Relaxed structures: P42/mnm SnO2(101) on P42/mnm ZnF2(101)

1 cell of SnO2(101) on 1 of ZnF2(101), with [010] along [010]; the film is strained by −1.5% and −1.7% in the plane and +1.3% along its normal. The learned potential PET-MAD placed the film on the substrate, for up to three pairs of terminations. DFT then relaxed up to 6 Å on each side of the interface, with the rest of the substrate held and the rest of the film rigid, and the same atoms of each slab alone.

The interface (28 F, 28 O, 14 Sn and 14 Zn atoms), relaxed in r2SCAN+rVV10:
84
Lattice="4.683 0 0 0 5.6338 0 0 0 50.4" pbc="T T F"
F 0.94 0.797 7.222
F 1.398 3.614 7.22
Zn 2.195 2.051 8.006
Zn 0.142 4.866 8.009
F 3.269 0.369 8.679
F 3.755 3.182 8.679
F 1.424 1.882 9.851
F 0.917 4.696 9.851
Zn 2.375 0.238 10.546
Zn 4.647 3.054 10.547
F 3.765 1.421 11.341
F 3.259 4.24 11.34
F 1.418 0.152 12.371
F 0.924 2.969 12.371
Zn 0 1.331 13.159
Zn 2.341 4.148 13.159
F 3.265 2.51 13.948
F 3.76 5.327 13.948
F 0.924 1.228 14.974
F 1.418 4.045 14.974
Zn 2.341 2.407 15.763
Zn 0 5.224 15.763
F 3.265 0.769 16.551
F 3.76 3.585 16.551
F 1.418 2.304 17.578
F 0.924 5.121 17.578
Zn 2.341 0.665 18.366
Zn 0 3.482 18.366
F 3.76 1.844 19.154
F 3.265 4.661 19.154
F 1.378 0.524 20.146
F 0.963 3.338 20.145
Zn 4.663 1.757 20.96
Zn 2.36 4.575 20.958
F 3.337 3.019 21.85
F 3.688 0.201 21.851
F 1.092 1.538 22.635
F 1.25 4.356 22.633
Zn 0.119 0.017 23.575
Zn 2.223 2.834 23.572
F 3.683 1.72 24.404
F 3.342 4.538 24.404
O 0.984 0.3 25.319
O 1.356 3.117 25.316
Sn 0.059 1.852 26.204
Sn 2.282 4.668 26.203
O 3.288 0.654 27.014
O 3.733 3.47 27.016
O 1.394 4.846 28.048
O 0.943 2.029 28.05
Sn 2.354 0.824 28.87
Sn 4.67 3.641 28.871
O 3.281 2.434 29.721
O 3.742 5.251 29.722
O 1.395 0.972 30.707
O 0.944 3.79 30.709
Sn 2.341 2.576 31.558
Sn 0 5.394 31.56
O 3.737 1.367 32.41
O 3.285 4.183 32.407
O 1.395 2.733 33.4
O 0.944 5.551 33.402
Sn 0 1.522 34.252
Sn 2.341 4.338 34.251
O 3.285 0.311 35.1
O 3.737 3.128 35.103
O 0.944 1.679 36.095
O 1.395 4.495 36.092
Sn 2.341 0.465 36.943
Sn 0 3.283 36.945
O 3.285 2.072 37.792
O 3.737 4.89 37.795
O 1.413 0.597 38.788
O 0.927 3.413 38.789
Sn 2.312 2.216 39.639
Sn 0.03 5.033 39.64
O 3.774 1.044 40.398
O 3.25 3.862 40.396
O 1.45 2.361 41.559
O 0.892 5.176 41.56
Sn 4.512 1.232 42.286
Sn 2.516 4.049 42.285
O 3.176 0.04 43.176
O 3.846 2.855 43.18

The strained slab of P42/mnm SnO2(101) alone (28 O and 14 Sn atoms), relaxed in r2SCAN+rVV10:
42
Lattice="4.683 0 0 0 5.6338 0 0 0 32" pbc="T T F"
O 0.839 0.195 7.085
O 1.502 3.013 7.083
Sn 0.171 1.818 7.97
Sn 2.171 4.635 7.97
O 3.231 0.69 8.692
O 3.793 3.506 8.693
O 0.91 2 9.852
O 1.432 4.816 9.852
Sn 2.37 0.829 10.614
Sn 4.655 3.646 10.615
O 3.267 2.452 11.459
O 3.757 5.269 11.459
O 1.395 0.972 12.456
O 0.944 3.79 12.458
Sn 2.341 2.576 13.307
Sn 0 5.394 13.309
O 3.737 1.367 14.159
O 3.285 4.183 14.156
O 1.395 2.733 15.149
O 0.944 5.551 15.151
Sn 0 1.522 16.001
Sn 2.341 4.338 15.999
O 3.285 0.311 16.849
O 3.737 3.128 16.851
O 0.944 1.679 17.843
O 1.395 4.495 17.841
Sn 2.341 0.465 18.692
Sn 0 3.283 18.694
O 3.285 2.072 19.541
O 3.737 4.89 19.544
O 1.413 0.597 20.537
O 0.927 3.413 20.538
Sn 2.312 2.216 21.388
Sn 0.03 5.033 21.389
O 3.774 1.044 22.146
O 3.25 3.862 22.144
O 1.45 2.361 23.308
O 0.892 5.176 23.309
Sn 4.512 1.232 24.035
Sn 2.516 4.049 24.034
O 3.176 0.04 24.925
O 3.846 2.855 24.929
